Relaxed point defects in BiAs2S4 (P1)

Each is one defect in a periodic cell, named by the atoms that it adds and removes. Nearby atoms may have rearranged, and its site needn't be the most stable one. Unless it was free, the lattice is the bulk crystal's, which may come from another functional.

P in place of one S atom (As16Bi8PS31, charge +1), loosely relaxed in r2SCAN+rVV10:
56
Lattice="-0.6215 -9.0946 7.062 -9.2768 7.0802 -0.2855 -8.9461 -4.7696 -7.2453" pbc="T T T"
Bi -8.988 -4.905 -7.033
S -16.615 0.325 -6.142
S -12.965 0.433 -5.237
As -13.312 -3.094 -4.888
S -10.995 -2.447 -4.804
As -6.236 -3.409 -4.563
As -8.678 -7.405 -4.217
As -10.999 -0.025 -4.221
As -14.322 -0.965 -4.019
As -7.365 -1.266 -3.872
S -15.557 -3.983 -3.293
S -8.703 -4.59 -3.07
S -10.952 2.678 -2.956
S -12.348 -5.022 -2.389
Bi -10.614 -3.044 -2.158
S -13.139 -1.296 -2.132
S -7.575 1.811 -2.132
S -5.367 -5.185 -1.987
S -10.977 -8.469 -1.913
S -6.388 -1.624 -1.879
Bi -8.409 -10.157 -1.714
Bi -3.831 -3.085 -1.571
As -14.251 -4.176 -1.436
As -7.526 -4.971 -1.113
As -9.805 2.128 -1.07
S -2.7 -0.335 -0.975
S -15.087 -6.276 -0.915
S -9.804 -0.128 -0.929
S -7.59 -7.191 -0.833
P -16.676 -5.199 -0.056
Bi -11.819 -6.84 -0.032
Bi -7.214 0.028 -0.017
Bi -4.93 -6.977 0.143
S -12.218 2.015 0.174
S -10.129 -4.863 0.325
S -5.121 1.959 0.265
S -5.28 -1.811 1.128
S -12.542 -1.735 1.077
S -10.185 -8.457 1.264
S -8.58 -1.945 1.905
S -6.636 -8.969 2.017
S -1.741 -2.089 2.129
S -6.921 -4.924 2.343
S -9.178 2.086 2.287
As -9.229 -5.394 2.367
S -13.932 -4.727 2.355
As -2.138 -5.619 2.524
As -6.575 -2.567 2.737
As -4.623 -9.396 2.996
As -10.069 -3.151 3.166
As -3.087 -3.448 3.364
S -4.485 -6.606 4.123
S -1.063 -7.388 5.075
S -8.933 -3.535 5.051
Bi -6.537 -5.361 5.276
As -3.273 -7.198 6.002

P in place of one S atom (As16Bi8PS31, charge -1), loosely relaxed in r2SCAN+rVV10:
56
Lattice="-0.6215 -9.0946 7.062 -9.2768 7.0802 -0.2855 -8.9461 -4.7696 -7.2453" pbc="T T T"
Bi -9.126 -4.822 -7.062
S -16.427 0.392 -6.264
S -12.877 0.229 -5.355
As -13.468 -3.221 -4.756
S -11.124 -2.689 -4.838
As -17.785 -0.469 -4.726
As -6.223 -3.357 -4.527
As -10.906 -0.313 -4.397
As -14.269 -0.971 -3.975
As -7.319 -1.241 -3.756
S -10.939 2.532 -3.161
S -8.559 -4.474 -3.143
S -15.816 -4.114 -2.93
S -12.192 -5.093 -2.417
S -10.772 -8.353 -2.081
S -5.221 -5.14 -2.108
Bi -10.615 -3.16 -2.071
S -13.072 -1.287 -2.114
S -7.613 1.86 -2.117
Bi -3.611 -3.127 -1.8
S -6.225 -1.506 -1.822
S -14.423 -7.19 -1.394
As -7.408 -4.862 -1.183
As -9.806 2.101 -1.208
As -14.724 -4.945 -1.117
Bi -8.43 -10.045 -0.978
S -7.477 -7.085 -1.011
S -9.879 -0.133 -1.013
S -2.783 -0.131 -0.825
Bi -11.877 -6.775 -0.363
P -16.787 -5.135 0.046
Bi -7.297 0.05 0.025
Bi -4.861 -6.921 0.077
S -9.896 -4.868 0.155
S -5.289 1.951 0.396
S -3.023 -4.974 0.463
S -10.117 -8.711 1.106
S -12.518 -1.615 1.131
S -5.546 -1.611 1.438
S -9.058 2.029 1.914
S -1.557 -2.115 1.957
S -8.964 -1.853 1.956
S -6.649 -8.902 2.059
As -9.149 -5.385 2.237
S -13.867 -4.606 2.288
As -1.997 -5.567 2.425
S -6.952 -4.701 2.45
As -6.962 -2.331 2.942
As -4.616 -9.29 3.02
As -10.269 -3.313 3.107
As -2.959 -3.396 3.25
S -4.52 -6.394 4.278
S -9.209 -3.632 5.061
S -1.115 -7.118 5.342
Bi -6.691 -5.188 5.515
As -3.378 -6.977 6.156

P in place of one S atom (As16Bi8PS31, charge +3), loosely relaxed in r2SCAN+rVV10:
56
Lattice="-0.6215 -9.0946 7.062 -9.2768 7.0802 -0.2855 -8.9461 -4.7696 -7.2453" pbc="T T T"
S -16.434 0.648 -6.028
S -13.144 0.317 -5.119
S -10.634 -6.294 -4.985
As -13.293 -3.28 -4.985
S -11.164 -2.557 -4.96
As -14.925 3.434 -4.538
As -11.129 -0.289 -4.249
As -14.423 -1.23 -4.065
As -6.999 -1.494 -4.041
As -8.633 -6.552 -3.899
S -15.764 -4.475 -3.316
S -8.467 -4.374 -3.087
S -11.003 2.67 -2.888
Bi -17.688 -2.87 -2.457
S -7.549 1.705 -2.444
S -12.611 -4.955 -2.098
S -5.857 -1.446 -2.106
S -10.793 -8.155 -1.993
S -13.579 -1.467 -1.957
S -5.183 -5.073 -1.63
As -14.691 -4.599 -1.354
S -9.59 -0.354 -1.369
Bi -11.279 -2.69 -1.305
As -9.621 1.931 -1.253
As -7.478 -4.763 -1.035
S -2.91 -0.01 -0.957
Bi -3.5 -3.209 -0.925
S -7.579 -6.993 -0.795
S -14.981 -6.893 -0.83
Bi -7.005 -0.034 -0.244
Bi -11.875 -6.905 0.042
Bi -0.466 0.179 -0.037
S -10.123 -4.932 0.241
S -5.33 2.116 0.239
Bi -5.132 -6.902 0.324
S -11.986 1.822 0.269
P -16.54 -6.442 0.508
S -12.158 -1.652 0.972
S -5.358 -1.859 1.166
S -10.281 -8.571 1.349
S -6.351 -9.303 1.626
S -13.535 -4.9 1.784
S -8.734 -1.917 1.901
S -7.045 -4.892 2.237
As -9.341 -5.415 2.328
S -9.089 2.367 2.258
As -13.637 -2.666 2.363
As -2.044 -5.236 2.694
As -6.75 -2.525 2.762
As -10.18 -3.195 3.148
As -3.031 -3.023 3.389
S -4.578 -6.541 3.942
S -1.221 -7.161 5.028
Bi -6.645 -5.338 5.005
S -9.219 -3.559 5.137
As -3.515 -6.853 5.927

P in place of one S atom (As16Bi8PS31, atomic moments summing to 0.6 μB), loosely relaxed in r2SCAN+rVV10:
56
Lattice="-0.6215 -9.0946 7.062 -9.2768 7.0802 -0.2855 -8.9461 -4.7696 -7.2453" pbc="T T T"
S -16.418 0.416 -6.276
S -12.899 0.229 -5.349
As -13.485 -3.212 -4.755
S -11.149 -2.701 -4.803
As -17.762 -0.41 -4.712
As -6.173 -3.35 -4.537
As -10.936 -0.309 -4.385
As -14.302 -0.96 -3.975
As -7.3 -1.221 -3.78
S -10.948 2.497 -3.156
S -8.587 -4.451 -3.107
S -15.875 -4.171 -3.005
S -12.27 -5.056 -2.304
S -10.735 -8.282 -2.066
S -5.231 -5.133 -2.1
S -13.136 -1.326 -2.102
S -7.611 1.816 -2.146
Bi -10.616 -3.109 -2.044
Bi -3.601 -3.137 -1.796
S -6.217 -1.505 -1.846
S -14.409 -7.276 -1.44
As -14.792 -5.084 -1.281
As -7.416 -4.845 -1.16
As -9.794 2.064 -1.221
Bi -8.44 -10.01 -1.022
S -7.47 -7.062 -0.954
S -9.871 -0.169 -1.014
S -2.74 -0.113 -0.79
Bi -11.838 -6.8 -0.272
P -16.734 -5.085 0.022
Bi -7.286 0.027 0.016
Bi -4.842 -6.905 0.097
Bi -0.185 -0.042 0.129
S -9.917 -4.887 0.168
S -12.267 2.14 0.175
S -5.258 1.921 0.378
S -10.116 -8.744 1.113
S -12.486 -1.589 1.149
S -5.555 -1.649 1.399
S -8.974 -1.888 1.936
S -1.526 -2.04 1.982
S -9.064 2.072 1.96
S -6.611 -8.886 2.054
As -9.152 -5.418 2.248
S -13.862 -4.615 2.261
S -6.963 -4.743 2.441
As -2.008 -5.497 2.455
As -6.971 -2.378 2.904
As -4.591 -9.274 3.022
As -10.284 -3.341 3.095
As -2.938 -3.31 3.274
S -4.514 -6.397 4.294
S -9.231 -3.655 5.055
S -1.111 -7.089 5.323
Bi -6.705 -5.233 5.52
As -3.37 -6.94 6.174

P in place of one S atom (As16Bi8PS31, charge +2, atomic moments summing to 0.6 μB), loosely relaxed in r2SCAN+rVV10:
56
Lattice="-0.6215 -9.0946 7.062 -9.2768 7.0802 -0.2855 -8.9461 -4.7696 -7.2453" pbc="T T T"
Bi -8.986 -4.924 -7.071
S -16.651 0.276 -6.178
S -12.982 0.43 -5.232
As -13.298 -3.11 -4.897
S -10.989 -2.444 -4.824
As -6.217 -3.344 -4.53
As -8.694 -7.403 -4.227
As -11.013 -0.021 -4.22
As -14.32 -0.993 -4.022
As -7.347 -1.219 -3.84
S -15.547 -4.001 -3.288
S -8.685 -4.618 -3.116
S -10.957 2.696 -2.933
S -12.35 -5.022 -2.384
Bi -10.595 -3.052 -2.201
S -13.135 -1.316 -2.133
S -7.573 1.819 -2.122
S -5.364 -5.178 -1.982
S -10.996 -8.482 -1.92
S -6.372 -1.596 -1.854
Bi -8.46 -10.123 -1.821
Bi -3.826 -3.1 -1.468
As -14.24 -4.148 -1.438
As -7.548 -4.976 -1.127
As -9.795 2.116 -1.069
S -2.676 -0.342 -1.013
S -9.787 -0.142 -0.953
S -15.061 -6.273 -0.871
S -7.594 -7.196 -0.845
Bi -11.816 -6.835 -0.025
P -16.649 -5.223 -0.013
Bi -7.217 0.043 -0.002
Bi -4.963 -6.975 0.103
S -5.091 1.944 0.247
S -12.207 1.977 0.166
S -10.122 -4.863 0.312
S -5.264 -1.815 1.117
S -12.512 -1.735 1.099
S -10.193 -8.455 1.269
S -8.559 -1.956 1.89
S -6.608 -8.928 2.069
S -1.762 -2.129 2.113
As -9.211 -5.408 2.346
S -6.904 -4.941 2.323
S -9.192 2.062 2.321
S -13.925 -4.727 2.404
As -2.173 -5.648 2.525
As -6.557 -2.589 2.723
As -4.578 -9.389 2.997
As -10.045 -3.166 3.138
As -3.119 -3.459 3.369
S -4.487 -6.643 4.137
S -8.917 -3.543 5.029
S -1.058 -7.407 5.056
Bi -6.537 -5.356 5.29
As -3.262 -7.188 6.003

Pb in place of one Bi atom (As16Bi7PbS32, charge -1), loosely relaxed in r2SCAN+rVV10:
56
Lattice="-0.6215 -9.0946 7.062 -9.2768 7.0802 -0.2855 -8.9461 -4.7696 -7.2453" pbc="T T T"
Bi -9.111 -4.767 -7.056
S -16.667 0.593 -5.971
S -12.748 0.124 -5.27
S -10.955 -2.811 -5.153
As -13.143 -3.387 -4.959
As -6.433 -3.283 -4.623
As -10.72 -0.547 -4.484
As -8.795 -7.11 -4.115
As -14.153 -1.246 -4.099
As -7.331 -1.083 -3.815
S -15.662 -4.289 -3.153
S -10.912 2.656 -3.066
S -8.693 -4.327 -2.908
S -5.248 -5.166 -2.19
S -12.303 -4.965 -2.065
S -13.119 -1.449 -2.123
S -7.566 1.895 -2.108
S -11.063 -8.434 -1.983
S -6.265 -1.448 -1.878
Bi -8.511 -10.074 -1.788
Bi -3.726 -3.091 -1.774
As -7.419 -4.941 -1.173
As -14.482 -4.772 -1.241
Pb -10.621 -2.927 -1.215
S -7.42 -7.218 -1.102
As -9.764 2.266 -1.12
S -14.623 -7.021 -0.997
S -2.78 -0.228 -0.892
S -9.818 0.044 -0.898
Bi -12.024 -6.902 -0.102
Bi -4.86 -6.944 -0.064
Bi -7.172 0.116 0.022
S -12.234 2.181 0.122
S -9.849 -5.152 0.331
S -5.184 1.992 0.302
S -7.83 -11.927 0.369
S -10.069 -8.755 1.021
S -12.447 -1.661 1.078
S -5.432 -1.786 1.192
S -8.785 -1.97 1.902
S -6.553 -8.886 1.977
S -1.852 -1.901 2.134
S -13.996 -4.714 2.217
As -9.154 -5.507 2.425
S -6.874 -4.826 2.43
S -9.195 2.31 2.35
As -2.177 -5.411 2.482
As -6.754 -2.428 2.815
As -4.566 -9.411 2.934
As -10.127 -3.322 3.188
As -3.201 -3.287 3.338
S -4.52 -6.599 4.081
S -1.161 -7.327 5.052
S -9.01 -3.559 5.105
Bi -6.508 -5.231 5.191
As -3.361 -7.08 6.009

Pb in place of one Bi atom (As16Bi7PbS32, charge +1), loosely relaxed in r2SCAN+rVV10:
56
Lattice="-0.6215 -9.0946 7.062 -9.2768 7.0802 -0.2855 -8.9461 -4.7696 -7.2453" pbc="T T T"
Bi -9.106 -4.662 -7.032
S -16.282 0.561 -6.19
S -12.794 0.212 -5.226
S -11.035 -2.72 -4.968
As -13.275 -3.301 -4.852
As -6.087 -3.211 -4.582
As -10.775 -0.404 -4.447
As -8.454 -7.365 -4.344
As -14.177 -1.12 -3.972
As -12.062 -7.104 -3.847
As -7.266 -1.099 -3.819
S -8.54 -4.481 -3.285
S -15.635 -4.466 -3.118
S -11.009 2.511 -2.907
S -12.104 -5.22 -2.486
S -10.926 -8.389 -2.359
Bi -17.588 -2.921 -2.269
S -5.289 -5.139 -2.146
Pb -10.457 -3.022 -2.061
S -13.156 -1.43 -2.014
Bi -3.745 -3.044 -1.843
S -6.371 -1.449 -1.793
S -7.873 1.92 -1.842
S -14.44 -7.354 -1.407
As -7.508 -4.848 -1.339
As -14.597 -5.114 -1.214
S -7.606 -7.104 -1.063
As -9.942 2.373 -0.938
S -2.674 -0.044 -0.706
S -10.196 0.14 -0.377
Bi -11.723 -7.043 -0.255
Bi -5.094 -6.865 -0.041
S -16.623 -4.808 0.025
S -10.089 -4.968 0.229
Bi -7.169 0.116 0.231
S -5.18 1.936 0.319
S -10.09 -8.845 0.944
S -3.39 -4.905 1.053
S -5.497 -1.789 1.249
S -12.526 -1.449 1.282
As -11.362 0.602 1.633
S -1.453 -2.08 1.783
S -8.909 -2.048 1.922
As -9.144 -5.583 2.22
S -6.974 -4.931 2.166
S -6.601 -8.545 2.31
S -13.799 -4.542 2.329
S -8.67 2.22 2.332
As -6.884 -2.648 2.765
As -10.229 -3.491 3.085
As -4.623 -8.757 3.418
S -4.41 -6.524 4.128
S -1.04 -7.264 5.108
S -9.275 -3.639 5.141
Bi -7.012 -4.997 5.938
As -3.194 -6.896 6.018

Pb in place of one Bi atom (As16Bi7PbS32, atomic moments summing to 0.6 μB), loosely relaxed in r2SCAN+rVV10:
56
Lattice="-0.6215 -9.0946 7.062 -9.2768 7.0802 -0.2855 -8.9461 -4.7696 -7.2453" pbc="T T T"
Bi -9.033 -4.669 -7.115
S -16.477 0.596 -6.152
S -12.922 0.173 -5.19
As -13.259 -3.352 -4.88
S -11.023 -2.699 -4.943
As -6.267 -3.339 -4.723
As -10.901 -0.372 -4.354
As -8.487 -7.029 -4.193
As -14.261 -1.223 -3.981
As -7.352 -1.234 -3.849
S -15.678 -4.43 -3.304
S -8.575 -4.684 -3.067
S -10.967 2.549 -3.042
S -12.282 -5.123 -2.359
Bi -17.719 -3.04 -2.275
S -5.24 -5.216 -2.113
S -7.66 1.783 -2.119
S -10.711 -8.098 -2.018
Pb -10.585 -2.941 -1.989
S -13.229 -1.537 -2.009
S -6.382 -1.609 -1.862
Bi -3.741 -3.107 -1.824
As -14.454 -5.016 -1.435
S -14.473 -7.253 -1.278
As -7.392 -4.949 -1.152
As -9.785 2.181 -1.116
S -7.466 -7.163 -0.8
S -2.749 -0.197 -0.757
S -9.925 -0.034 -0.799
Bi -11.835 -6.858 -0.027
S -16.865 -4.832 -0.033
Bi -7.246 0.022 0.03
Bi -4.848 -6.954 0.1
S -9.981 -4.936 0.288
S -5.214 1.954 0.334
S -3.023 -4.826 0.572
S -10.191 -8.704 1.122
S -5.451 -1.833 1.233
S -12.47 -1.542 1.259
S -8.819 -1.999 1.882
S -1.528 -1.839 2.033
S -6.604 -8.881 2.109
S -13.926 -4.66 2.219
As -9.224 -5.495 2.338
S -9.238 2.148 2.278
S -6.943 -4.883 2.431
As -2.245 -5.171 2.611
As -6.818 -2.474 2.83
As -4.603 -9.301 3.079
As -10.19 -3.326 3.149
As -3.042 -2.726 3.499
S -4.586 -6.609 4.2
S -1.193 -7.291 5.054
S -9.119 -3.594 5.093
Bi -6.656 -5.268 5.23
As -3.446 -7.064 6.126

One As vacancy (As19Bi10S40, net moment 0.9 μB), relaxed in r2SCAN+rVV10:
69
Lattice="9.8983 2.0144 -6.7765 18.8443 6.7839 0.4688 -3.4894 -11.1831 14.0271" pbc="T T T"
Bi 9.81 2.005 -6.507
S 23.421 6.933 -5.437
S 14.907 3.852 -4.478
As 12.708 3.157 -4.099
S 26.867 7.03 -3.963
As 22.169 6.201 -3.684
As 10.033 -0.015 -3.36
As 25.618 5.424 -2.988
As 18.714 5.56 -3
S 9.98 2.09 -2.383
S 17.39 2.585 -2.396
S 7.781 -1.695 -1.511
S 13.398 1.58 -1.409
Bi 22.494 3.553 -1.203
S 19.905 5.293 -1.126
Bi 14.502 3.9 -0.96
S 4.013 -0.187 -0.546
As 11.23 1.762 -0.491
As 18.666 2.055 -0.535
S 11.222 -0.415 -0.11
Bi 6.623 -0.188 0.35
Bi 13.913 -0.162 0.705
S 15.988 1.796 0.706
S 8.581 1.644 0.964
S 23.462 1.662 1.085
S 1.506 -1.664 1.718
S 8.505 -1.758 1.811
S 5.122 -1.941 2.505
S 12.471 -2.146 2.658
As 16.754 1.307 2.74
S 18.933 1.922 2.689
S 12.373 1.93 2.932
S 7.228 -4.71 3.079
As 9.341 1.192 3.063
As 23.926 1.263 3.248
As 14.478 -2.967 3.328
As 7.181 -2.298 3.448
As 3.846 -3.477 3.589
As 11.053 -3.552 3.748
S 21.411 -0.011 4.467
S 14.52 -0.066 4.83
S 17.796 -0.412 5.05
S 10.858 -0.364 5.311
Bi 19.452 1.526 5.277
S 4.821 -3.796 5.584
S 12.088 -3.771 5.735
Bi 7.45 -5.326 5.767
S 24.712 -0.588 5.802
S 8.597 -2.232 6.428
As 22.478 -0.313 6.517
As 10.526 -7.111 6.569
As 15.743 -0.126 6.749
Bi 14.187 -5.346 6.8
S 22.281 -2.506 6.783
Bi 18.771 -2.124 6.774
S 16.191 -2.29 7.245
S 0.813 -6.81 7.64
Bi 10.924 -2.355 7.652
S 7.912 -7.129 8.287
S 5.87 -3.985 8.626
S 9.623 -4.34 8.734
S 13.095 -4.201 8.879
S 4.195 -7.157 9.196
As 2.015 -7.667 9.429
S 16.595 -4.535 9.568
As 11.274 -5.036 10.042
S -0.475 -8.673 11.428
S 8.929 -6.426 11.595
S 2.834 -9.269 12.511

One interstitial H atom (As16Bi8HS32, charge +1), loosely relaxed in r2SCAN+rVV10:
57
Lattice="-0.6215 -9.0946 7.062 -9.2768 7.0802 -0.2855 -8.9461 -4.7696 -7.2453" pbc="T T T"
Bi -8.949 -4.757 -6.935
S -16.637 0.545 -5.997
S -12.93 0.241 -5.271
As -13.431 -3.213 -4.822
S -11.128 -2.681 -4.747
As -6.334 -3.346 -4.619
As -10.93 -0.27 -4.337
As -8.793 -7.182 -4.139
As -14.351 -1.031 -4.015
As -7.234 -1.136 -3.82
S -15.763 -4.34 -3.165
S -10.905 2.53 -3.145
S -8.713 -4.397 -2.963
S -12.402 -5.095 -2.249
S -7.544 1.832 -2.232
S -5.335 -5.217 -2.097
S -13.27 -1.411 -2.096
S -11.084 -8.437 -1.981
Bi -8.564 -10.035 -1.883
Bi -10.81 -3.053 -1.91
S -6.119 -1.44 -1.91
Bi -3.691 -3.267 -1.795
As -14.557 -4.806 -1.266
As -9.716 2.054 -1.237
As -7.558 -4.929 -1.059
S -14.622 -7.041 -1.023
S -9.761 -0.179 -1.049
S -7.557 -7.167 -0.903
S -2.793 -0.11 -0.858
Bi -11.981 -6.864 -0.078
Bi -7.151 0.059 -0.046
Bi -4.917 -6.965 0.079
S -17.058 -4.827 0.101
S -12.205 2.046 0.096
S -9.959 -4.924 0.231
H -3.612 -0.195 0.241
S -5.23 2.039 0.34
S -12.385 -1.719 0.961
S -10.217 -8.701 1.112
S -5.478 -1.756 1.242
S -6.441 -8.979 1.948
S -8.813 -1.876 1.973
S -1.824 -1.952 2.109
S -13.94 -4.825 2.154
As -9.198 -5.408 2.317
S -9.193 2.256 2.333
S -6.932 -4.768 2.431
As -2.198 -5.463 2.478
As -4.438 -9.514 2.839
As -6.799 -2.353 2.896
As -10.174 -3.248 3.171
As -3.203 -3.32 3.319
S -4.518 -6.527 4.165
S -1.211 -7.321 5.061
S -9.144 -3.603 5.139
Bi -6.62 -5.192 5.197
As -3.306 -6.872 6.031

One interstitial H atom (As16Bi8HS32, charge -1), loosely relaxed in r2SCAN+rVV10:
57
Lattice="-0.6215 -9.0946 7.062 -9.2768 7.0802 -0.2855 -8.9461 -4.7696 -7.2453" pbc="T T T"
S -16.763 0.622 -5.928
S -12.732 0.083 -5.465
S -10.926 -2.835 -5.217
As -13.121 -3.385 -4.979
As -6.483 -3.313 -4.552
As -10.72 -0.548 -4.611
As -8.896 -7.089 -4.073
As -14.073 -1.232 -4.133
H -8.576 -1.495 -3.598
As -7.096 -1.05 -3.644
S -10.968 2.648 -3.099
S -15.733 -4.147 -3.013
S -8.749 -4.315 -2.921
S -14.522 1.988 -2.669
S -12.831 -1.269 -2.276
S -7.526 1.781 -2.169
S -11.145 -8.439 -1.963
S -12.333 -4.857 -1.928
Bi -3.747 -3.026 -1.833
S -6.582 -1.805 -1.577
Bi -8.629 -10.008 -1.509
S -7.29 -7.231 -1.383
As -7.321 -4.932 -1.303
S -14.6 -7.015 -1.082
As -14.669 -4.748 -1.119
Bi -10.689 -3.035 -1.065
As -9.886 2.196 -1.131
S -2.819 -0.286 -1.04
S -9.85 -0.025 -0.957
Bi -14.168 -0.011 -0.449
Bi -12.093 -6.876 -0.09
S -12.152 2.275 0.033
Bi -7.234 0.122 0.071
Bi -0.239 -0.069 0.17
S -9.775 -5.18 0.283
S -5.207 1.936 0.299
S -7.888 -11.988 0.406
S -6.196 -9.066 0.924
S -9.96 -8.743 0.991
S -12.107 -1.773 1.048
S -5.465 -1.668 1.381
S -8.838 -1.914 1.953
S -13.971 -4.797 2.086
S -1.968 -1.834 2.213
As -9.163 -5.43 2.439
As -2.131 -5.367 2.406
S -6.908 -4.755 2.45
S -9.217 2.365 2.372
As -4.651 -9.513 2.466
As -6.836 -2.354 2.932
As -10.188 -3.269 3.226
As -3.264 -3.33 3.334
S -4.528 -6.644 3.971
S -1.168 -7.31 5.062
S -9.03 -3.584 5.116
Bi -6.506 -5.355 5.154
As -3.377 -7.13 5.89

One interstitial H atom (As16Bi8HS32, atomic moments summing to 0.7 μB), loosely relaxed in r2SCAN+rVV10:
57
Lattice="-0.6215 -9.0946 7.062 -9.2768 7.0802 -0.2855 -8.9461 -4.7696 -7.2453" pbc="T T T"
Bi -8.847 -4.855 -6.975
S -16.579 0.431 -6.058
S -12.945 0.337 -5.131
As -13.287 -3.178 -4.947
S -11.086 -2.58 -4.622
As -6.313 -3.386 -4.517
As -10.961 -0.181 -4.173
As -8.662 -7.288 -4.11
As -14.366 -1.076 -4.06
As -7.205 -1.151 -3.806
S -15.634 -4.428 -3.093
S -8.735 -4.268 -2.893
S -10.906 2.636 -2.919
S -12.342 -5.083 -2.209
S -7.458 1.935 -2.243
S -13.387 -1.477 -2.084
S -5.389 -5.185 -2.002
Bi -8.382 -10.044 -1.903
S -11.064 -8.504 -1.923
S -6.016 -1.317 -1.929
Bi -10.87 -2.995 -1.705
Bi -3.737 -3.204 -1.575
As -14.488 -4.876 -1.188
S -14.564 -7.111 -0.993
As -7.574 -4.831 -1.025
S -9.573 -0.149 -1.041
As -9.735 2.076 -1.044
S -7.642 -7.085 -0.797
S -2.571 -0.392 -0.819
Bi -6.952 0.258 -0.088
Bi -11.948 -6.913 -0.045
H -11.567 -11.648 0.05
Bi -5.033 -6.991 0.091
S -12.161 1.926 0.148
S -4.892 2.134 0.144
S -16.988 -4.884 0.209
S -10.028 -4.89 0.258
S -12.33 -1.81 0.918
S -5.306 -1.659 1.207
S -10.22 -8.621 1.296
S -8.683 -1.787 1.84
S -6.404 -9.087 1.859
S -1.721 -2.078 2.111
S -6.991 -4.722 2.23
As -9.254 -5.262 2.339
S -13.88 -4.843 2.319
S -8.854 2.292 2.484
As -2.536 -5.504 2.649
As -4.402 -9.528 2.827
As -6.703 -2.295 2.777
As -10.069 -3.025 3.184
S -4.513 -6.467 3.391
As -3.197 -3.208 3.416
S -10.243 -0.285 4.715
Bi -6.45 -5.159 4.895
S -8.84 -3.457 5.014
As -3.126 -7.316 5.907

One interstitial Mg atom (As16Bi8MgS32, charge +2), loosely relaxed in r2SCAN+rVV10:
57
Lattice="-0.6215 -9.0946 7.062 -9.2768 7.0802 -0.2855 -8.9461 -4.7696 -7.2453" pbc="T T T"
Bi -9.044 -4.722 -7.147
S -16.669 0.557 -5.95
S -13.098 -0.071 -5.354
Mg -14.666 1.846 -5.197
As -13.265 -3.493 -4.908
S -11.066 -2.675 -4.654
As -6.601 -2.824 -4.579
As -11.063 -0.268 -4.244
As -8.804 -7.159 -4.051
As -14.429 -1.477 -4.034
As -7.235 -0.508 -3.742
S -10.964 2.604 -3.232
S -15.724 -4.459 -3.096
S -8.789 -4.408 -2.914
S -5.344 -5.138 -2.252
S -12.483 -5.14 -2.155
S -7.469 1.909 -2.218
S -13.366 -1.572 -2.075
S -11.119 -8.535 -1.99
S -5.967 -1.121 -2
Bi -8.488 -10.058 -1.922
Bi -3.744 -3.107 -1.907
Bi -10.865 -3.08 -1.824
S -9.699 -0.226 -1.314
As -9.864 2.006 -1.283
As -7.614 -4.937 -1.051
As -14.593 -4.746 -1.133
S -7.529 -7.17 -0.898
S -2.695 -0.207 -0.776
S -14.713 -6.99 -0.685
Bi -11.897 -6.926 -0.08
Bi -4.899 -6.909 -0.039
Bi -7.067 0.121 -0.01
S -12.104 2.124 -0.017
S -9.904 -4.994 0.246
S -5.146 1.964 0.327
S -7.889 -11.685 0.372
S -12.282 -1.541 0.942
S -5.411 -1.76 1.148
S -10.295 -8.784 1.22
S -6.283 -8.743 1.858
S -8.722 -1.964 1.902
S -14.103 -4.711 2.169
S -1.807 -1.886 2.174
As -9.142 -5.479 2.34
S -6.846 -4.847 2.306
S -9.16 2.313 2.257
As -2.104 -5.459 2.388
As -6.711 -2.435 2.79
As -4.323 -9.22 2.867
As -10.089 -3.288 3.165
As -3.16 -3.342 3.273
S -4.412 -6.722 4.06
S -1.119 -7.351 4.981
Bi -6.447 -5.247 4.994
S -8.981 -3.589 5.089
As -3.257 -7.074 6.003

One interstitial Mg atom (As16Bi8MgS32), loosely relaxed in r2SCAN+rVV10:
57
Lattice="-0.6215 -9.0946 7.062 -9.2768 7.0802 -0.2855 -8.9461 -4.7696 -7.2453" pbc="T T T"
Bi -9.112 -4.804 -7.006
S -16.502 0.528 -5.974
S -13.025 -0.049 -5.32
Mg -14.55 1.922 -5.266
As -13.239 -3.52 -4.887
S -11.076 -2.737 -4.751
As -6.706 -2.775 -4.465
As -8.589 -7.226 -4.052
As -14.37 -1.449 -4.059
As -11.042 0.24 -4.104
As -7.346 -0.431 -3.626
S -15.705 -4.5 -2.982
S -8.927 -4.547 -2.905
Bi -12.995 3.811 -2.477
S -5.453 -5.164 -2.408
S -12.424 -5.127 -2.274
S -10.963 -8.647 -2.116
Bi -10.904 -2.955 -2.092
S -13.42 -1.554 -2.047
S -7.576 1.969 -2.042
S -6.086 -1.188 -1.927
Bi -8.401 -10.09 -1.617
As -14.462 -4.787 -1.139
As -7.792 -4.914 -1.001
S -9.888 -0.225 -0.99
S -7.672 -7.143 -0.823
S -2.721 -0.231 -0.761
S -14.537 -7.024 -0.686
As -10.253 1.877 -0.254
Bi -11.72 -6.94 -0.214
Bi -4.995 -6.831 -0.09
S -3.201 -4.757 0.049
Bi -7.092 0.17 0.033
S -9.892 -4.837 0.33
S -5.115 1.962 0.345
S -7.878 -11.862 0.445
S -12.441 -1.384 1.022
S -10.241 -8.757 1.248
S -5.424 -1.757 1.23
S -6.439 -8.555 2.024
S -14.358 -4.607 2.03
S -1.548 -2.259 1.998
S -8.711 -1.984 2.048
As -10.629 1.241 2.117
As -9.126 -5.518 2.385
S -6.821 -4.856 2.371
S -8.636 2.211 2.587
As -6.668 -2.453 2.883
As -4.457 -9.03 2.989
As -2.842 -3.859 2.994
S -11.757 -6.5 3.089
As -10.067 -3.332 3.279
S -4.295 -6.689 4.088
Bi -6.441 -5.352 5.06
S -1.053 -7.372 5.163
S -8.991 -3.626 5.207
As -3.228 -7.102 6.084
